Relaxed structures from a DFT study of a Si dangling bond (backed by two C and one N) near the interface of nitrided SiO2 on 4H-SiC(11-20)

They can include metastable forms and reference structures, such as a clean host or a free molecule. Learned potentials proposed many of the starting structures, and made any amorphous part.

A reaction's end (C68H5N12O60Si107, charge -1), relaxed in r2SCAN:
252
Lattice="10.6618 0 0 0 10.0772 0 0.2082 1.0451 27.3764" pbc="T T T"
Si 2.618 0.162 0.591
C 2.705 2.124 0.553
Si 0.928 2.875 0.635
Si 8.001 0.401 0.721
Si 9.931 5.38 0.701
Si 6.176 7.814 0.712
C 6.286 9.689 0.696
Si 6.251 2.85 0.787
Si 4.568 5.28 0.774
Si 0.922 7.833 0.765
N 0.987 9.597 0.84
N 7.836 2.15 0.908
N 0.856 4.637 0.852
N 6.193 4.602 0.893
N 4.602 7.033 0.898
N 9.994 7.132 0.898
C 0.021 2.121 2.128
C 8.912 4.662 2.132
C 7.184 7.167 2.147
C 3.599 9.653 2.119
C 8.942 9.696 2.149
Si 0.056 0.231 2.166
Si 5.356 0.259 2.197
C 5.325 2.142 2.241
Si 3.56 2.739 2.2
Si 8.891 2.772 2.181
C 3.561 4.636 2.212
Si 1.798 5.266 2.206
Si 7.142 5.28 2.199
C 1.854 7.147 2.215
Si 3.624 7.746 2.206
Si 8.96 7.795 2.181
Si 2.696 0.212 3.707
Si 8.046 0.242 3.734
C 2.669 2.112 3.719
C 8.04 2.145 3.749
Si 0.894 2.746 3.724
C 0.909 4.639 3.746
Si 9.796 5.277 3.736
C 9.805 7.179 3.748
Si 6.274 7.793 3.733
C 0.915 9.68 3.732
C 6.263 9.685 3.722
Si 6.247 2.762 3.764
C 6.26 4.656 3.753
Si 4.469 5.268 3.761
C 4.493 7.169 3.76
Si 0.933 7.787 3.754
Si 5.369 0.234 5.27
Si 10.696 0.233 5.282
C 5.355 2.129 5.282
C 10.685 2.127 5.27
Si 3.572 2.745 5.274
Si 8.912 2.755 5.295
C 3.574 4.634 5.281
C 8.911 4.645 5.275
Si 1.796 5.266 5.291
Si 7.136 5.277 5.29
C 1.813 7.163 5.283
C 7.148 7.172 5.271
Si 3.592 7.79 5.289
Si 8.923 7.793 5.29
C 3.588 9.679 5.255
C 8.919 9.682 5.274
C 2.687 2.126 6.811
C 8.02 2.131 6.829
Si 0.91 2.75 6.821
Si 6.242 2.756 6.825
C 0.907 4.638 6.823
C 6.242 4.645 6.813
Si 4.463 5.27 6.824
Si 9.796 5.272 6.832
C 4.473 7.167 6.82
C 9.805 7.167 6.822
Si 0.919 7.788 6.823
Si 6.25 7.794 6.814
C 0.919 9.678 6.818
C 6.25 9.681 6.804
Si 2.694 10.31 6.811
Si 8.028 10.313 6.823
C 5.352 2.132 8.348
C 3.566 4.641 8.347
C 1.804 7.163 8.347
C 7.137 7.17 8.34
C 3.581 9.682 8.346
Si 5.36 10.316 8.345
C 10.684 2.123 8.354
Si 3.574 2.753 8.361
Si 8.907 2.752 8.382
C 8.901 4.641 8.364
Si 1.789 5.268 8.372
Si 7.127 5.276 8.355
Si 3.58 7.791 8.361
Si 8.914 7.786 8.367
C 8.916 9.677 8.357
Si 10.691 10.307 8.371
C 2.685 2.128 9.899
C 8.017 2.124 9.919
Si 0.899 2.745 9.909
Si 6.243 2.769 9.888
C 0.888 4.628 9.898
C 6.228 4.654 9.868
Si 4.448 5.276 9.888
Si 9.779 5.252 9.938
C 4.472 7.173 9.891
C 9.798 7.154 9.895
Si 0.913 7.777 9.89
Si 6.251 7.794 9.884
C 0.918 9.671 9.91
C 6.251 9.684 9.868
Si 2.692 10.311 9.899
Si 8.03 10.31 9.909
C 10.688 2.113 11.443
C 5.366 2.163 11.415
Si 3.57 2.773 11.444
C 3.537 4.66 11.402
Si 7.112 5.276 11.423
C 1.802 7.149 11.394
C 7.135 7.184 11.414
Si 3.58 7.793 11.434
Si 8.93 7.776 11.45
C 3.589 9.693 11.431
C 8.918 9.679 11.448
Si 5.371 10.349 11.39
Si 8.905 2.742 11.486
C 8.871 4.607 11.46
Si 1.739 5.242 11.462
Si 10.699 10.293 11.475
C 6.14 4.665 12.918
Si 4.414 5.294 12.941
Si 6.251 7.885 12.945
C 6.263 9.752 12.918
C 2.662 2.135 13.012
Si 0.888 2.724 13.01
Si 6.249 2.794 12.989
C 0.835 4.621 13.032
C 4.507 7.188 12.987
C 9.83 7.152 12.985
Si 0.949 7.742 12.95
C 0.958 9.618 13.037
Si 2.693 10.327 12.983
Si 8.066 10.303 13.026
C 8.041 2.136 13.098
Si 9.503 5.264 13.164
Si 7.218 5.599 14.129
N 1.993 7.108 14.203
N 10.679 1.859 14.3
N 5.215 2.161 14.259
N 3.479 4.629 14.277
N 7.169 7.367 14.316
Si 3.631 2.884 14.434
Si 1.876 5.371 14.4
Si 8.876 7.808 14.443
N 9.021 9.569 14.362
Si 5.335 10.478 14.358
Si 3.555 7.827 14.462
C 3.642 9.695 14.47
Si 10.649 10.225 14.531
Si 9.14 2.562 14.644
C 9.375 4.333 14.91
H 8.388 4.45 15.379
H 3.125 10.059 15.368
O 6.596 5.034 15.59
O 6.36 10.141 15.556
O 9.586 7.001 15.716
H 8.514 1.941 15.832
O 1.14 5.278 15.873
O 4.108 7.329 15.915
O 3.138 2.532 15.972
Si 10.187 5.474 16.045
O 0.501 9.81 16.063
O 4.278 4.675 16.988
Si 5.867 5.063 17.012
Si 6.452 9.982 17.126
Si 3.425 3.355 17.352
Si 4.685 7.571 17.398
O 9.71 5.192 17.566
O 5.917 6.551 17.643
O 5.194 9.093 17.599
O 7.829 9.288 17.563
Si 0.617 9.956 17.68
O 6.507 1.359 17.779
O 6.562 3.983 18.006
O 0.534 1.446 18.067
O 2.026 3.611 18.108
O 2.026 9.387 18.244
O 4.346 2.556 18.438
O 3.555 7.327 18.539
Si 5.958 2.607 18.601
O 10.151 9.177 18.564
Si 1.066 2.652 18.987
Si 8.591 9.283 18.979
Si 10.033 5.034 19.117
Si 2.843 8.529 19.349
O 10.45 3.512 19.481
O 0.609 6.022 19.475
O 8.003 8.016 19.797
O 8.32 10.597 19.906
O 8.777 5.487 20.049
O 4.001 9.424 20.04
O 6.448 2.444 20.127
O 1.917 2.106 20.251
O 1.906 7.972 20.559
Si 0.789 6.853 20.848
Si 8.554 6.906 20.82
Si 7.282 1.284 20.893
O 10.012 7.475 21.288
O 6.192 10.267 21.422
Si 4.621 9.853 21.461
Si 2.376 1.836 21.756
O 3.785 1.076 21.916
O 1.153 5.818 22.047
O 8.142 2.026 22.06
O 7.555 6.704 22.069
O 1.19 0.97 22.459
O 4.378 8.623 22.487
O 2.604 3.191 22.625
O 9.77 4.159 22.67
O 7.076 4.271 22.897
Si 8.395 3.321 23.007
Si 0.243 5.202 23.238
Si 6.886 5.839 23.278
O 5.338 6.334 23.509
Si 4.963 7.908 23.806
O 10.2 6.393 24.038
O 6.412 8.555 24.052
Si 1.019 10.839 24.053
Si 2.321 3.387 24.207
O 1.236 4.561 24.331
O 10.128 10.729 24.419
O 8.603 2.807 24.539
O 1.891 9.575 24.513
O 7.69 6.008 24.683
O 1.646 2.05 24.813
O 7.557 10.548 25.01
O 3.63 3.708 25.08
O 4.004 8.232 25.088
O 8.889 8.283 25.084
Si 8.896 1.355 25.18
Si 9.09 6.681 25.152
Si 7.432 8.96 25.207
Si 2.843 9.165 25.755
Si 4.038 3.98 26.618
O 9.502 6.116 26.608
O 6.882 8.411 26.616
O 3.381 10.485 26.6
O 9.161 1.337 26.769
O 5.59 3.465 26.83
H 0.391 3.61 26.778
O 4.1 5.611 26.834
O 1.884 8.361 26.785
H 5.953 11.078 27.183

A reaction's end (C68H5N12O60Si107, charge -1), relaxed in r2SCAN:
252
Lattice="10.6618 0 0 0 10.0772 0 0.2082 1.0451 27.3764" pbc="T T T"
Si 2.628 0.168 0.593
C 2.718 2.128 0.555
Si 0.942 2.878 0.631
Si 8.013 0.4 0.721
Si 9.944 5.384 0.691
Si 6.192 7.814 0.71
C 6.299 9.688 0.697
Si 6.264 2.85 0.779
N 0.87 4.641 0.847
Si 4.584 5.282 0.77
Si 0.929 7.84 0.767
N 0.999 9.603 0.845
N 7.849 2.15 0.904
N 6.208 4.603 0.89
N 4.618 7.034 0.899
N 10.005 7.135 0.897
C 0.036 2.124 2.126
C 8.93 4.664 2.125
C 7.2 7.168 2.146
C 3.614 9.655 2.119
C 8.957 9.698 2.149
Si 0.07 0.235 2.167
Si 5.371 0.26 2.195
C 5.342 2.143 2.238
Si 3.578 2.741 2.197
Si 8.907 2.774 2.173
C 3.579 4.638 2.21
Si 1.815 5.269 2.198
Si 7.16 5.28 2.194
C 1.87 7.15 2.211
Si 3.641 7.749 2.202
Si 8.975 7.797 2.178
Si 2.715 0.213 3.706
Si 8.065 0.243 3.73
C 2.689 2.113 3.718
C 8.059 2.146 3.742
Si 0.914 2.747 3.718
C 0.931 4.64 3.74
Si 9.818 5.278 3.725
C 9.827 7.179 3.741
Si 0.954 7.789 3.749
Si 6.294 7.794 3.728
C 0.935 9.682 3.732
C 6.282 9.686 3.72
Si 6.266 2.762 3.759
C 6.28 4.656 3.75
Si 4.49 5.269 3.756
C 4.513 7.17 3.757
Si 0.057 0.233 5.278
Si 5.391 0.233 5.268
C 0.046 2.127 5.266
C 5.377 2.128 5.279
Si 3.596 2.744 5.271
Si 8.934 2.755 5.284
C 3.601 4.634 5.279
C 8.935 4.644 5.264
Si 1.823 5.266 5.28
Si 7.161 5.277 5.285
C 1.839 7.164 5.276
C 7.172 7.171 5.265
Si 3.617 7.79 5.285
Si 8.947 7.794 5.28
C 3.611 9.679 5.255
C 8.942 9.682 5.268
C 2.713 2.125 6.81
C 8.045 2.129 6.816
Si 0.937 2.749 6.813
Si 6.267 2.753 6.819
C 0.939 4.637 6.812
C 6.271 4.642 6.814
Si 4.494 5.268 6.82
Si 9.827 5.272 6.811
C 4.502 7.165 6.816
C 9.835 7.166 6.807
Si 0.949 7.788 6.815
Si 6.279 7.791 6.808
C 0.945 9.678 6.816
C 6.275 9.679 6.802
Si 2.72 10.308 6.81
Si 8.053 10.312 6.814
C 5.378 2.127 8.343
C 10.712 2.123 8.346
C 3.604 4.638 8.348
C 8.937 4.636 8.34
C 1.84 7.163 8.338
C 7.171 7.165 8.332
Si 8.947 7.787 8.347
C 3.609 9.679 8.347
C 8.943 9.677 8.346
Si 5.387 10.31 8.346
Si 3.602 2.749 8.36
Si 8.934 2.748 8.362
Si 1.828 5.268 8.355
Si 7.163 5.271 8.352
Si 3.614 7.789 8.358
Si 10.719 10.307 8.367
C 2.711 2.124 9.9
C 8.043 2.123 9.894
Si 0.93 2.744 9.898
Si 6.267 2.751 9.885
C 0.937 4.632 9.883
C 6.272 4.64 9.88
Si 4.497 5.27 9.889
Si 9.822 5.261 9.89
C 4.512 7.167 9.887
C 9.841 7.158 9.866
Si 0.956 7.782 9.881
Si 6.289 7.789 9.878
C 0.948 9.673 9.909
C 6.28 9.677 9.868
Si 2.723 10.305 9.904
Si 8.058 10.307 9.897
C 5.381 2.134 11.408
C 10.707 2.117 11.426
Si 3.592 2.754 11.45
C 3.614 4.646 11.416
C 8.927 4.625 11.419
Si 1.827 5.255 11.427
Si 7.156 5.271 11.426
C 1.854 7.162 11.392
C 7.182 7.169 11.395
Si 3.633 7.786 11.439
Si 8.971 7.784 11.413
C 3.615 9.684 11.443
C 8.945 9.675 11.428
Si 5.404 10.311 11.409
Si 8.919 2.731 11.459
Si 10.72 10.298 11.472
C 9.894 7.154 12.914
C 6.299 9.677 12.942
C 2.667 2.134 13.028
C 8.025 2.098 13.022
Si 0.885 2.711 13.009
Si 6.264 2.756 12.967
C 0.93 4.614 12.972
C 6.259 4.646 12.987
Si 4.484 5.277 12.98
Si 9.836 5.271 12.954
C 4.564 7.161 12.995
Si 0.993 7.774 12.954
Si 6.333 7.782 12.968
Si 2.707 10.327 12.997
Si 8.084 10.272 13.015
C 0.956 9.663 13.062
N 5.227 2.131 14.24
N 2.03 7.106 14.195
N 10.565 1.974 14.295
N 3.501 4.62 14.29
N 7.327 7.123 14.254
N 9.023 9.532 14.343
Si 1.88 5.375 14.418
Si 7.25 5.366 14.432
Si 5.357 10.447 14.361
Si 8.992 2.769 14.547
Si 3.648 2.873 14.456
C 8.957 4.648 14.471
Si 8.979 7.735 14.455
Si 3.592 7.812 14.455
C 3.66 9.678 14.468
Si 10.592 10.307 14.555
H 3.147 10.028 15.374
O 6.356 10.116 15.579
O 9.697 6.958 15.665
H 8.342 2.225 15.754
O 6.447 4.923 15.771
O 1.002 5.195 15.754
O 4.166 7.307 15.892
O 3.158 2.52 15.989
Si 9.982 5.189 16.025
O 0.453 9.895 16.078
H 10.078 3.686 16.404
O 4.16 4.691 17.113
Si 5.748 5.053 17.197
Si 6.383 10.006 17.16
Si 3.329 3.338 17.396
Si 4.625 7.584 17.411
O 9.376 5.481 17.569
O 5.112 9.114 17.598
O 7.747 9.316 17.617
O 5.837 6.567 17.748
Si 0.532 9.979 17.708
O 6.392 1.397 17.786
O 0.392 1.448 18.122
O 1.901 3.604 18.068
O 6.414 4.001 18.223
O 1.953 9.442 18.278
O 4.211 2.524 18.505
O 3.422 7.333 18.465
O 10.077 9.165 18.576
Si 5.821 2.577 18.697
Si 0.895 2.713 18.963
Si 9.828 5.123 19.047
Si 8.528 9.288 19.02
Si 2.755 8.515 19.338
O 10.261 3.587 19.351
O 0.457 6.048 19.433
O 7.92 8.042 19.852
O 8.257 10.605 19.946
O 3.972 9.319 20.042
O 8.652 5.507 20.116
O 6.301 2.361 20.213
O 1.733 2.234 20.273
O 1.825 7.944 20.541
Si 0.689 6.836 20.815
Si 8.474 6.93 20.87
Si 7.201 1.238 20.951
O 9.943 7.486 21.316
Si 4.548 9.82 21.457
O 6.13 10.199 21.473
Si 2.305 1.87 21.717
O 3.702 1.074 21.787
O 1.075 5.779 21.994
O 8.053 1.998 22.111
O 7.497 6.74 22.139
O 1.155 0.985 22.459
O 4.287 8.637 22.536
O 2.611 3.185 22.626
O 9.735 4.101 22.667
O 7.041 4.278 22.927
Si 8.345 3.306 23.027
Si 0.199 5.167 23.207
Si 6.839 5.841 23.321
O 5.288 6.334 23.545
Si 4.921 7.912 23.826
O 10.138 6.345 24.013
O 6.369 8.563 24.065
Si 1.005 10.852 24.052
Si 2.31 3.394 24.199
O 1.219 4.564 24.302
O 10.116 10.733 24.422
O 1.885 9.592 24.514
O 8.567 2.807 24.566
O 7.638 6.002 24.733
O 1.633 2.06 24.816
O 7.548 10.54 25.019
O 3.614 3.72 25.081
Si 9.061 6.664 25.146
O 3.985 8.227 25.123
O 8.872 8.268 25.052
Si 8.883 1.352 25.185
Si 7.419 8.95 25.197
Si 2.83 9.178 25.756
Si 4.044 3.985 26.613
O 9.509 6.123 26.603
O 6.899 8.403 26.62
O 3.381 10.492 26.602
O 9.168 1.326 26.772
O 5.596 3.468 26.825
H 0.405 3.613 26.775
O 4.112 5.614 26.835
O 1.874 8.369 26.784
H 5.967 11.077 27.183
